Relaxed crystal structures

Co2O4H (P2/m), relaxed in r2SCAN:
{"group": "P2/m", "cell": {"a": 4.093, "b": 2.828, "c": 4.527, "beta": 91.92}, "sites": [["Co", "1a", 0, 0, 0], ["Co", "1h", 0.5, 0.5, 0.5], ["O", "2m", 0.2461, 0, 0.6477], ["O", "2n", 0.2384, 0.5, 0.1611], ["H", "1c", 0, 0, 0.5]]}

CoFeO2 (P21/m), relaxed in r2SCAN:
{"group": "P2_1/m", "cell": {"a": 4.909, "b": 2.976, "c": 5.411, "beta": 108.53}, "sites": [["Co", "2e", 0.0402, 0.25, 0.2644], ["Fe", "2e", 0.547, 0.25, 0.7595], ["O", "2e", 0.2435, 0.25, 0.9847], ["O", "2e", 0.7354, 0.25, 0.4631]]}

CoFeO2 (Aem2), relaxed in r2SCAN:
{"group": "Aem2", "cell": {"a": 3.144, "b": 6.273, "c": 9.382}, "sites": [["Co", "4a", 0, 0, 0], ["Fe", "4c", 0.4366, 0.25, 0.2493], ["O", "4b", 0.5, 0, 0.1225], ["O", "4c", 0.0383, 0.25, 0.8747]]}

CoFeO2 (C2/m), relaxed in PBE+U:
{"group": "C2/m", "cell": {"a": 5.287, "b": 3.11, "c": 5.268, "beta": 107.14}, "sites": [["Co", "2a", 0, 0, 0], ["Fe", "2d", 0, 0.5, 0.5], ["O", "4i", 0.273, 0, 0.7555]]}

Co2FeO4 (R-3m), relaxed in r2SCAN:
{"group": "R-3m", "cell": {"a": 5.741, "c": 14.626}, "sites": [["Co", "3a", 0, 0, 0], ["Co", "9d", 0.5, 0, 0.5], ["Fe", "6c", 0, 0, 0.3688], ["O", "6c", 0, 0, 0.2422], ["O", "18h", 0.1542, 0.8458, 0.0795]]}

Co2Cr3O8 (R-3m), relaxed in r2SCAN:
{"group": "R-3m", "cell": {"a": 5.789, "c": 13.944}, "sites": [["Cr", "9d", 0.5, 0, 0.5], ["Co", "6c", 0, 0, 0.3821], ["O", "6c", 0, 0, 0.2428], ["O", "18h", 0.1604, 0.8396, 0.0958]]}

Co2V3O5(OH)3 (R3), relaxed in r2SCAN:
{"group": "R3", "cell": {"a": 6.031, "c": 14.127}, "sites": [["Co", "3a", 0, 0, 0.3753], ["Co", "3a", 0, 0, 0.6196], ["V", "9b", 0.4828, -0.0122, 0.5049], ["O", "3a", 0, 0, 0.2377], ["O", "3a", 0, 0, 0.7594], ["O", "9b", 0.1439, 0.8333, 0.0845], ["O", "9b", 0.3157, 0.1556, 0.9102], ["H", "9b", 0.0965, 0.8727, 0.0234]]}

CoV2O4(OH) (Cc), relaxed in r2SCAN:
{"group": "Cc", "cell": {"a": 10.095, "b": 5.066, "c": 7.037, "beta": 109.7}, "sites": [["Co", "4a", 0, 0.0011, 0], ["V", "4a", 0.3741, -0.0181, 0.7859], ["V", "4a", 0.6133, -0.009, 0.1972], ["O", "4a", 0.9168, 0.3465, 0.0637], ["O", "4a", 0.0781, 0.6498, 0.936], ["O", "4a", 0.295, 0.3232, 0.8526], ["O", "4a", 0.7133, 0.6821, 0.166], ["O", "4a", 0.001, 0.7977, 0.2509], ["H", "4a", 0.269, 0.2763, 0.9714]]}
